Relaxed structures from a DFT study of these cases:
- GeH4 adsorbed on Si(100)-(2×1), with one H on each dimer atom
- the reaction GeH4 → GeH3* + H* (opening one of the surface's Si-Si bonds) on Si(100)-(2×1), with one H on each dimer atom
- the reaction Si-H* + GeH4 → Si-GeH3* + H2 on Si(100)-(2×1), with one H on each dimer atom

They can include metastable forms and reference structures, such as a clean host or a free molecule. Learned potentials proposed many of the starting structures, and made any amorphous part.

A slab (GeH28Si56), relaxed in r2SCAN+rVV10 with the first 32 atoms held:
85
Lattice="10.8715 0 0 0 10.8715 0 0 0 27.5" pbc="T T F"
H 0.806 0.806 6.006
H 6.239 0.804 6
H 1.912 1.912 6.006
H 7.35 1.914 6
H 3.524 3.524 6.006
H 8.957 3.522 6
H 4.63 4.63 6.006
H 10.068 4.632 6
H 0.804 6.239 6
H 6.242 6.242 6.006
H 7.348 7.348 6.006
H 1.914 7.35 6
H 3.522 8.957 6
H 8.959 8.959 6.006
H 4.632 10.068 6
H 10.066 10.066 6.006
Si 0 0 6.928
Si 5.436 0 6.928
Si 2.718 2.718 6.928
Si 8.154 2.718 6.928
Si 0 5.436 6.928
Si 5.436 5.436 6.928
Si 2.718 8.154 6.928
Si 8.154 8.154 6.928
Si 4.077 1.359 8.287
Si 9.513 1.359 8.287
Si 1.359 4.077 8.287
Si 6.795 4.077 8.287
Si 4.077 6.795 8.287
Si 9.513 6.795 8.287
Si 1.359 9.513 8.287
Si 6.795 9.513 8.287
Si 8.132 0.022 9.645
Si 5.459 2.695 9.643
Si 10.848 2.743 9.645
Si 8.178 5.413 9.644
Si 2.694 5.459 9.644
Si 0.023 8.129 9.644
Si 5.414 8.177 9.644
Si 2.74 10.85 9.645
Si 1.358 1.36 10.921
Si 4.076 4.076 10.919
Si 6.797 6.795 10.919
Si 9.512 9.511 10.919
Si 6.797 1.361 11.085
Si 9.513 4.077 11.087
Si 1.355 6.792 11.086
Si 4.077 9.513 11.084
Si 0 0 12.233
Si 2.716 2.721 12.24
Si 5.438 5.434 12.233
Si 8.157 8.151 12.239
Si 5.438 0.002 12.483
Si 8.156 2.719 12.49
Si 10.87 5.434 12.497
Si 2.716 8.151 12.482
Si 9.591 1.279 13.728
Si 4.005 1.434 13.726
Si 1.435 4 13.742
Si 6.717 4.154 13.728
Si 4.151 6.718 13.721
Si 9.436 6.87 13.742
Si 6.872 9.438 13.727
Si 1.282 9.585 13.723
Si 2.219 0.497 14.942
Si 0.516 2.194 14.947
Si 4.93 3.224 14.949
Si 7.631 5.951 14.948
Si 5.933 7.654 14.942
Si 10.366 8.667 14.95
Si 8.659 10.366 14.949
Si 3.232 4.931 14.95
H 2.593 0.119 16.337
H 5.307 2.848 16.344
H 2.873 5.316 16.346
H 10.788 5.359 16.31
H 5.554 8.028 16.337
H 10.752 8.31 16.346
H 8.28 10.744 16.342
H 0.143 2.534 16.352
H 7.97 5.579 16.352
Ge 10.604 5.171 17.812
H 9.543 4.111 18.063
H 1.052 4.724 18.423
H 10.165 6.492 18.428

A slab (GeH28Si56), relaxed in r2SCAN+rVV10 with the first 32 atoms held:
85
Lattice="10.8715 0 0 0 10.8715 0 0 0 27.5" pbc="T T F"
H 0.806 0.806 6.006
H 6.239 0.804 6
H 1.912 1.912 6.006
H 7.35 1.914 6
H 3.524 3.524 6.006
H 8.957 3.522 6
H 4.63 4.63 6.006
H 10.068 4.632 6
H 0.804 6.239 6
H 6.242 6.242 6.006
H 7.348 7.348 6.006
H 1.914 7.35 6
H 3.522 8.957 6
H 8.959 8.959 6.006
H 4.632 10.068 6
H 10.066 10.066 6.006
Si 0 0 6.928
Si 5.436 0 6.928
Si 2.718 2.718 6.928
Si 8.154 2.718 6.928
Si 0 5.436 6.928
Si 5.436 5.436 6.928
Si 2.718 8.154 6.928
Si 8.154 8.154 6.928
Si 4.077 1.359 8.287
Si 9.513 1.359 8.287
Si 1.359 4.077 8.287
Si 6.795 4.077 8.287
Si 4.077 6.795 8.287
Si 9.513 6.795 8.287
Si 1.359 9.513 8.287
Si 6.795 9.513 8.287
Si 8.132 0.022 9.644
Si 5.459 2.695 9.642
Si 10.849 2.741 9.644
Si 8.176 5.413 9.643
Si 2.695 5.461 9.642
Si 0.025 8.13 9.643
Si 5.412 8.178 9.643
Si 2.74 10.848 9.644
Si 1.357 1.356 10.919
Si 4.078 4.079 10.916
Si 6.793 6.794 10.916
Si 9.514 9.513 10.917
Si 6.794 1.358 11.083
Si 9.512 4.076 11.081
Si 1.362 6.799 11.085
Si 4.075 9.511 11.086
Si 2.718 2.72 12.228
Si 5.435 5.436 12.235
Si 8.153 8.153 12.228
Si 0.003 10.868 12.238
Si 8.153 2.716 12.481
Si 0.002 5.437 12.479
Si 2.719 8.154 12.495
Si 5.435 10.87 12.483
Si 9.587 1.28 13.723
Si 4.001 1.436 13.72
Si 1.436 4.004 13.72
Si 6.719 4.15 13.721
Si 4.155 6.718 13.736
Si 9.438 6.87 13.717
Si 6.873 9.434 13.724
Si 1.283 9.589 13.741
Si 2.206 0.523 14.942
Si 0.501 2.219 14.938
Si 4.93 3.221 14.942
Si 3.226 4.923 14.946
Si 7.656 5.935 14.937
Si 5.957 7.638 14.944
Si 10.355 8.66 14.944
Si 8.656 10.366 14.943
H 2.585 0.182 16.345
H 0.124 2.595 16.333
H 5.307 2.842 16.336
H 2.846 5.283 16.343
H 8.033 5.558 16.332
H 5.607 8.009 16.345
H 2.756 8.223 16.34
H 10.709 8.274 16.341
H 8.276 10.743 16.336
Ge 2.847 8.439 17.847
H 4.023 9.353 18.151
H 1.562 9.085 18.34
H 3.045 7.096 18.535

A slab (GeH28Si56), relaxed in r2SCAN+rVV10 with the first 32 atoms held:
85
Lattice="10.8715 0 0 0 10.8715 0 0 0 27.5" pbc="T T F"
H 0.806 0.806 6.006
H 6.239 0.804 6
H 1.912 1.912 6.006
H 7.35 1.914 6
H 3.524 3.524 6.006
H 8.957 3.522 6
H 4.63 4.63 6.006
H 10.068 4.632 6
H 0.804 6.239 6
H 6.242 6.242 6.006
H 7.348 7.348 6.006
H 1.914 7.35 6
H 3.522 8.957 6
H 8.959 8.959 6.006
H 4.632 10.068 6
H 10.066 10.066 6.006
Si 0 0 6.928
Si 5.436 0 6.928
Si 2.718 2.718 6.928
Si 8.154 2.718 6.928
Si 0 5.436 6.928
Si 5.436 5.436 6.928
Si 2.718 8.154 6.928
Si 8.154 8.154 6.928
Si 4.077 1.359 8.287
Si 9.513 1.359 8.287
Si 1.359 4.077 8.287
Si 6.795 4.077 8.287
Si 4.077 6.795 8.287
Si 9.513 6.795 8.287
Si 1.359 9.513 8.287
Si 6.795 9.513 8.287
Si 8.132 0.023 9.644
Si 5.459 2.695 9.643
Si 10.849 2.74 9.644
Si 8.177 5.413 9.643
Si 2.695 5.461 9.643
Si 0.024 8.131 9.644
Si 5.411 8.177 9.643
Si 2.741 10.848 9.644
Si 1.358 1.357 10.919
Si 4.077 4.079 10.916
Si 6.793 6.794 10.916
Si 9.515 9.514 10.918
Si 6.795 1.358 11.083
Si 9.513 4.077 11.083
Si 1.361 6.798 11.086
Si 4.074 9.511 11.086
Si 2.717 2.72 12.228
Si 5.434 5.437 12.235
Si 8.152 8.154 12.228
Si 0.003 10.868 12.239
Si 8.155 2.717 12.482
Si 0.002 5.437 12.482
Si 2.718 8.154 12.495
Si 5.435 10.87 12.482
Si 9.589 1.283 13.724
Si 4 1.437 13.717
Si 1.437 4.002 13.722
Si 6.72 4.152 13.722
Si 4.155 6.717 13.734
Si 9.435 6.871 13.717
Si 6.87 9.435 13.722
Si 1.283 9.588 13.742
Si 2.212 0.52 14.943
Si 0.505 2.217 14.942
Si 4.932 3.22 14.939
Si 3.229 4.921 14.944
Si 7.652 5.94 14.939
Si 5.952 7.642 14.944
Si 10.352 8.66 14.943
Si 8.655 10.367 14.942
H 2.604 0.176 16.341
H 0.129 2.595 16.336
H 5.309 2.839 16.333
H 2.852 5.281 16.342
H 8.033 5.563 16.333
H 5.592 8.019 16.342
H 10.697 8.266 16.341
H 8.276 10.743 16.336
H 2.681 8.203 16.374
Ge 2.587 8.312 17.892
H 1.523 9.334 18.259
H 3.933 8.754 18.446
H 2.215 6.955 18.468

A slab (GeH28Si56), relaxed in r2SCAN+rVV10 with the first 32 atoms held:
85
Lattice="10.8715 0 0 0 10.8715 0 0 0 27.5" pbc="T T F"
H 0.806 0.806 6.006
H 6.239 0.804 6
H 1.912 1.912 6.006
H 7.35 1.914 6
H 3.524 3.524 6.006
H 8.957 3.522 6
H 4.63 4.63 6.006
H 10.068 4.632 6
H 0.804 6.239 6
H 6.242 6.242 6.006
H 7.348 7.348 6.006
H 1.914 7.35 6
H 3.522 8.957 6
H 8.959 8.959 6.006
H 4.632 10.068 6
H 10.066 10.066 6.006
Si 0 0 6.928
Si 5.436 0 6.928
Si 2.718 2.718 6.928
Si 8.154 2.718 6.928
Si 0 5.436 6.928
Si 5.436 5.436 6.928
Si 2.718 8.154 6.928
Si 8.154 8.154 6.928
Si 4.077 1.359 8.287
Si 9.513 1.359 8.287
Si 1.359 4.077 8.287
Si 6.795 4.077 8.287
Si 4.077 6.795 8.287
Si 9.513 6.795 8.287
Si 1.359 9.513 8.287
Si 6.795 9.513 8.287
Si 8.129 0.024 9.644
Si 5.458 2.695 9.644
Si 10.849 2.741 9.644
Si 8.178 5.413 9.643
Si 2.695 5.459 9.644
Si 0.024 8.129 9.643
Si 5.412 8.178 9.644
Si 2.741 10.85 9.644
Si 1.36 1.361 10.919
Si 4.076 4.076 10.919
Si 6.796 6.795 10.915
Si 9.512 9.511 10.914
Si 6.793 1.359 11.085
Si 9.514 4.077 11.085
Si 1.359 6.794 11.085
Si 4.077 9.514 11.085
Si 2.718 2.719 12.24
Si 5.437 5.436 12.229
Si 8.154 8.154 12.232
Si 0 10.869 12.228
Si 5.434 0.002 12.489
Si 8.153 2.718 12.482
Si 0.001 5.435 12.488
Si 2.718 8.154 12.484
Si 9.588 1.279 13.717
Si 3.999 1.437 13.735
Si 1.436 4.002 13.735
Si 6.718 4.155 13.722
Si 4.155 6.718 13.72
Si 9.436 6.872 13.726
Si 6.872 9.436 13.725
Si 1.281 9.589 13.722
Si 2.206 0.503 14.948
Si 0.501 2.206 14.941
Si 4.933 3.229 14.948
Si 3.23 4.935 14.948
Si 7.646 5.943 14.943
Si 5.943 7.646 14.942
Si 10.364 8.662 14.943
Si 8.662 10.365 14.942
H 2.577 0.11 16.339
H 0.093 2.578 16.328
H 5.328 2.856 16.339
H 2.859 5.335 16.337
H 8.023 5.563 16.337
H 5.562 8.022 16.336
H 10.743 8.285 16.338
H 8.286 10.747 16.336
H 2.852 2.718 17.453
H 1.102 4.099 18.542
Ge 2.006 2.888 18.707
H 1.162 1.64 18.911
H 2.921 3.093 19.906

A slab (GeH28Si56), relaxed in r2SCAN+rVV10 with the first 32 atoms held:
85
Lattice="10.8715 0 0 0 10.8715 0 0 0 27.5" pbc="T T F"
H 0.806 0.806 6.006
H 6.239 0.804 6
H 1.912 1.912 6.006
H 7.35 1.914 6
H 3.524 3.524 6.006
H 8.957 3.522 6
H 4.63 4.63 6.006
H 10.068 4.632 6
H 0.804 6.239 6
H 6.242 6.242 6.006
H 7.348 7.348 6.006
H 1.914 7.35 6
H 3.522 8.957 6
H 8.959 8.959 6.006
H 4.632 10.068 6
H 10.066 10.066 6.006
Si 0 0 6.928
Si 5.436 0 6.928
Si 2.718 2.718 6.928
Si 8.154 2.718 6.928
Si 0 5.436 6.928
Si 5.436 5.436 6.928
Si 2.718 8.154 6.928
Si 8.154 8.154 6.928
Si 4.077 1.359 8.287
Si 9.513 1.359 8.287
Si 1.359 4.077 8.287
Si 6.795 4.077 8.287
Si 4.077 6.795 8.287
Si 9.513 6.795 8.287
Si 1.359 9.513 8.287
Si 6.795 9.513 8.287
Si 8.131 0.023 9.644
Si 5.458 2.694 9.643
Si 10.849 2.742 9.644
Si 8.178 5.413 9.642
Si 2.695 5.459 9.643
Si 0.024 8.128 9.642
Si 5.413 8.179 9.643
Si 2.74 10.85 9.644
Si 1.359 1.36 10.92
Si 4.075 4.076 10.919
Si 6.796 6.795 10.914
Si 9.512 9.511 10.914
Si 6.793 1.36 11.084
Si 9.513 4.076 11.083
Si 1.359 6.794 11.084
Si 4.077 9.515 11.084
Si 2.717 2.72 12.241
Si 5.44 5.435 12.228
Si 8.154 8.152 12.232
Si 0 10.868 12.228
Si 5.434 0.002 12.488
Si 8.153 2.718 12.483
Si 0.001 5.434 12.488
Si 2.718 8.154 12.483
Si 9.588 1.277 13.716
Si 4 1.436 13.734
Si 1.435 4.003 13.738
Si 6.718 4.155 13.721
Si 4.157 6.719 13.717
Si 9.436 6.87 13.725
Si 6.873 9.435 13.725
Si 1.281 9.588 13.724
Si 2.206 0.504 14.949
Si 0.499 2.204 14.941
Si 4.932 3.229 14.949
Si 3.232 4.937 14.946
Si 7.646 5.942 14.943
Si 5.943 7.645 14.943
Si 10.365 8.662 14.943
Si 8.661 10.365 14.942
H 2.577 0.116 16.342
H 0.085 2.567 16.328
H 5.324 2.857 16.34
H 2.868 5.344 16.335
H 8.019 5.561 16.338
H 5.563 8.022 16.336
H 10.743 8.289 16.338
H 8.283 10.747 16.335
H 2.801 2.724 17.467
H 1.069 4.27 18.338
Ge 1.978 3.105 18.69
H 1.133 1.915 19.117
H 2.913 3.505 19.822

A slab (GeH28Si56), relaxed in r2SCAN+rVV10 with the first 32 atoms held:
85
Lattice="10.8715 0 0 0 10.8715 0 0 0 27.5" pbc="T T F"
H 0.806 0.806 6.006
H 6.239 0.804 6
H 1.912 1.912 6.006
H 7.35 1.914 6
H 3.524 3.524 6.006
H 8.957 3.522 6
H 4.63 4.63 6.006
H 10.068 4.632 6
H 0.804 6.239 6
H 6.242 6.242 6.006
H 7.348 7.348 6.006
H 1.914 7.35 6
H 3.522 8.957 6
H 8.959 8.959 6.006
H 4.632 10.068 6
H 10.066 10.066 6.006
Si 0 0 6.928
Si 5.436 0 6.928
Si 2.718 2.718 6.928
Si 8.154 2.718 6.928
Si 0 5.436 6.928
Si 5.436 5.436 6.928
Si 2.718 8.154 6.928
Si 8.154 8.154 6.928
Si 4.077 1.359 8.287
Si 9.513 1.359 8.287
Si 1.359 4.077 8.287
Si 6.795 4.077 8.287
Si 4.077 6.795 8.287
Si 9.513 6.795 8.287
Si 1.359 9.513 8.287
Si 6.795 9.513 8.287
Si 8.131 0.022 9.644
Si 5.458 2.694 9.643
Si 10.849 2.742 9.645
Si 8.179 5.413 9.642
Si 2.695 5.459 9.643
Si 0.024 8.127 9.642
Si 5.413 8.178 9.643
Si 2.74 10.851 9.644
Si 1.359 1.36 10.921
Si 4.074 4.075 10.92
Si 6.798 6.794 10.913
Si 9.512 9.51 10.914
Si 6.793 1.359 11.084
Si 9.513 4.076 11.084
Si 1.359 6.794 11.085
Si 4.077 9.515 11.083
Si 2.713 2.723 12.243
Si 5.443 5.433 12.226
Si 8.154 8.152 12.232
Si 0.002 10.866 12.228
Si 5.434 0.002 12.487
Si 8.152 2.717 12.483
Si 0 5.434 12.489
Si 2.718 8.155 12.482
Si 9.588 1.274 13.712
Si 3.999 1.437 13.731
Si 1.431 4.005 13.745
Si 6.718 4.153 13.724
Si 4.161 6.721 13.71
Si 9.436 6.87 13.727
Si 6.873 9.434 13.726
Si 1.282 9.587 13.727
Si 2.208 0.507 14.949
Si 0.495 2.2 14.942
Si 4.929 3.228 14.948
Si 3.236 4.942 14.939
Si 7.646 5.942 14.945
Si 5.943 7.645 14.942
Si 10.365 8.661 14.945
Si 8.661 10.364 14.942
H 2.582 0.128 16.343
H 0.074 2.543 16.33
H 5.307 2.856 16.344
H 2.894 5.366 16.327
H 8.02 5.561 16.34
H 5.558 8.019 16.335
H 10.743 8.286 16.34
H 8.283 10.747 16.334
H 0.418 4.987 17.568
H 2.172 3.274 17.952
Ge 1.284 4.314 18.621
H 2.156 5.356 19.307
H 0.392 3.634 19.648

A slab (GeH26Si56), relaxed in r2SCAN+rVV10 with the first 32 atoms held:
83
Lattice="10.8715 0 0 0 10.8715 0 0 0 27.5" pbc="T T F"
H 0.806 0.806 6.006
H 6.239 0.804 6
H 1.912 1.912 6.006
H 7.35 1.914 6
H 3.524 3.524 6.006
H 8.957 3.522 6
H 4.63 4.63 6.006
H 10.068 4.632 6
H 0.804 6.239 6
H 6.242 6.242 6.006
H 7.348 7.348 6.006
H 1.914 7.35 6
H 3.522 8.957 6
H 8.959 8.959 6.006
H 4.632 10.068 6
H 10.066 10.066 6.006
Si 0 0 6.928
Si 5.436 0 6.928
Si 2.718 2.718 6.928
Si 8.154 2.718 6.928
Si 0 5.436 6.928
Si 5.436 5.436 6.928
Si 2.718 8.154 6.928
Si 8.154 8.154 6.928
Si 4.077 1.359 8.287
Si 9.513 1.359 8.287
Si 1.359 4.077 8.287
Si 6.795 4.077 8.287
Si 4.077 6.795 8.287
Si 9.513 6.795 8.287
Si 1.359 9.513 8.287
Si 6.795 9.513 8.287
Si 8.13 0.024 9.644
Si 5.458 2.694 9.643
Si 10.849 2.742 9.645
Si 8.178 5.413 9.643
Si 2.694 5.459 9.645
Si 0.022 8.13 9.643
Si 5.414 8.177 9.644
Si 2.743 10.849 9.643
Si 1.362 1.361 10.917
Si 4.076 4.074 10.917
Si 6.795 6.793 10.917
Si 9.51 9.511 10.917
Si 6.794 1.361 11.085
Si 9.513 4.081 11.085
Si 1.356 6.795 11.085
Si 4.079 9.514 11.085
Si 2.718 2.718 12.237
Si 5.437 5.431 12.229
Si 8.15 8.156 12.237
Si 0.005 10.866 12.227
Si 5.433 0.008 12.489
Si 8.15 2.725 12.484
Si 10.869 5.439 12.492
Si 2.72 8.153 12.48
Si 9.592 1.286 13.707
Si 4.001 1.441 13.735
Si 1.434 4 13.728
Si 6.717 4.159 13.732
Si 4.153 6.714 13.713
Si 9.429 6.876 13.734
Si 6.853 9.431 13.729
Si 1.292 9.591 13.723
Si 2.212 0.508 14.948
Si 0.504 2.207 14.942
Si 3.224 4.932 14.943
Si 10.379 8.663 14.946
Si 8.668 10.347 14.909
Si 4.928 3.231 14.953
Si 7.638 5.951 14.956
Si 5.925 7.645 14.95
H 2.583 0.127 16.343
H 0.112 2.578 16.334
H 5.304 2.859 16.348
H 2.846 5.321 16.334
H 8.017 5.571 16.349
H 5.504 8.012 16.332
H 8.712 0.262 16.364
H 10.736 8.31 16.351
H 6.377 0.021 16.557
H 7.759 9.097 16.998
Ge 7.593 10.584 17.522

A slab (GeH26Si56), relaxed in r2SCAN+rVV10 with the first 32 atoms held:
83
Lattice="10.8715 0 0 0 10.8715 0 0 0 27.5" pbc="T T F"
H 0.806 0.806 6.006
H 6.239 0.804 6
H 1.912 1.912 6.006
H 7.35 1.914 6
H 3.524 3.524 6.006
H 8.957 3.522 6
H 4.63 4.63 6.006
H 10.068 4.632 6
H 0.804 6.239 6
H 6.242 6.242 6.006
H 7.348 7.348 6.006
H 1.914 7.35 6
H 3.522 8.957 6
H 8.959 8.959 6.006
H 4.632 10.068 6
H 10.066 10.066 6.006
Si 0 0 6.928
Si 5.436 0 6.928
Si 2.718 2.718 6.928
Si 8.154 2.718 6.928
Si 0 5.436 6.928
Si 5.436 5.436 6.928
Si 2.718 8.154 6.928
Si 8.154 8.154 6.928
Si 4.077 1.359 8.287
Si 9.513 1.359 8.287
Si 1.359 4.077 8.287
Si 6.795 4.077 8.287
Si 4.077 6.795 8.287
Si 9.513 6.795 8.287
Si 1.359 9.513 8.287
Si 6.795 9.513 8.287
Si 8.131 0.023 9.646
Si 5.459 2.695 9.644
Si 10.848 2.742 9.645
Si 8.176 5.412 9.643
Si 2.695 5.459 9.644
Si 0.023 8.13 9.644
Si 5.413 8.178 9.645
Si 2.742 10.848 9.644
Si 1.36 1.359 10.918
Si 4.078 4.077 10.921
Si 6.795 6.793 10.918
Si 9.512 9.513 10.92
Si 6.794 1.36 11.087
Si 9.51 4.075 11.085
Si 1.358 6.796 11.085
Si 4.079 9.514 11.086
Si 0.003 0.001 12.234
Si 2.718 2.719 12.236
Si 5.438 5.435 12.237
Si 8.153 8.152 12.235
Si 5.436 0.002 12.491
Si 8.152 2.718 12.491
Si 10.869 5.435 12.486
Si 2.718 8.155 12.487
Si 9.59 1.278 13.725
Si 4 1.437 13.733
Si 1.432 4.001 13.727
Si 6.716 4.154 13.735
Si 4.154 6.721 13.727
Si 9.434 6.869 13.729
Si 6.874 9.435 13.73
Si 1.284 9.592 13.73
Si 0.504 2.213 14.948
Si 3.219 4.935 14.946
Si 10.364 8.662 14.942
Si 2.208 0.51 14.953
Si 4.92 3.232 14.953
Si 7.645 5.945 14.953
Si 5.942 7.648 14.951
Si 8.66 10.365 14.955
H 2.583 0.133 16.349
H 0.125 2.595 16.341
H 2.842 5.312 16.34
H 8.021 5.569 16.348
H 5.558 8.023 16.344
H 10.738 8.292 16.34
H 5.284 2.867 16.353
Ge 8.103 0.097 17.181
H 7.085 1.236 17.179
H 9.35 0.565 17.925
H 7.508 9.781 17.933

A slab (GeH28Si56), relaxed in r2SCAN+rVV10 with the first 32 atoms held:
85
Lattice="10.8715 0 0 0 10.8715 0 0 0 27.5" pbc="T T F"
H 0.806 0.806 6.006
H 6.239 0.804 6
H 1.912 1.912 6.006
H 7.35 1.914 6
H 3.524 3.524 6.006
H 8.957 3.522 6
H 4.63 4.63 6.006
H 10.068 4.632 6
H 0.804 6.239 6
H 6.242 6.242 6.006
H 7.348 7.348 6.006
H 1.914 7.35 6
H 3.522 8.957 6
H 8.959 8.959 6.006
H 4.632 10.068 6
H 10.066 10.066 6.006
Si 0 0 6.928
Si 5.436 0 6.928
Si 2.718 2.718 6.928
Si 8.154 2.718 6.928
Si 0 5.436 6.928
Si 5.436 5.436 6.928
Si 2.718 8.154 6.928
Si 8.154 8.154 6.928
Si 4.077 1.359 8.287
Si 9.513 1.359 8.287
Si 1.359 4.077 8.287
Si 6.795 4.077 8.287
Si 4.077 6.795 8.287
Si 9.513 6.795 8.287
Si 1.359 9.513 8.287
Si 6.795 9.513 8.287
Si 8.151 0.015 9.644
Si 5.442 2.701 9.642
Si 10.846 2.744 9.646
Si 2.703 5.439 9.644
Si 8.175 5.415 9.641
Si 0.018 8.148 9.643
Si 5.411 8.179 9.644
Si 2.743 10.846 9.646
Si 1.359 1.359 10.917
Si 6.793 6.796 10.916
Si 6.794 1.357 11.038
Si 4.053 4.048 10.962
Si 1.361 6.796 11.039
Si 9.542 9.536 10.962
Si 9.508 4.082 11.082
Si 4.077 9.513 11.09
Si 5.43 5.434 12.232
Si 8.156 8.16 12.232
Si 0.042 0.041 12.3
Si 2.677 2.676 12.3
Si 8.118 2.713 12.446
Si 0.006 5.47 12.447
Si 5.464 0.015 12.456
Si 2.703 8.127 12.457
Si 9.538 1.312 13.719
Si 4.038 1.41 13.743
Si 1.406 4.05 13.72
Si 6.713 4.151 13.716
Si 4.15 6.718 13.72
Si 9.439 6.877 13.717
Si 6.871 9.44 13.719
Si 1.308 9.553 13.745
Si 3.22 4.935 14.948
Si 7.651 5.939 14.929
Si 5.949 7.64 14.931
Si 8.654 10.37 14.947
Si 10.837 2.751 15.034
Si 4.929 3.23 14.953
Si 10.359 8.661 14.953
Si 2.911 10.68 15.052
H 3.964 9.625 15.204
H 9.932 3.656 15.803
H 0.744 1.97 16.03
H 5.317 2.87 16.349
H 2.85 5.315 16.344
H 8.023 5.566 16.326
H 5.59 8 16.334
H 8.273 10.741 16.342
H 10.718 8.274 16.35
Ge 2.408 0.325 17.325
H 0.954 0.025 17.675
H 2.695 1.787 17.656
H 3.305 10.321 18.201
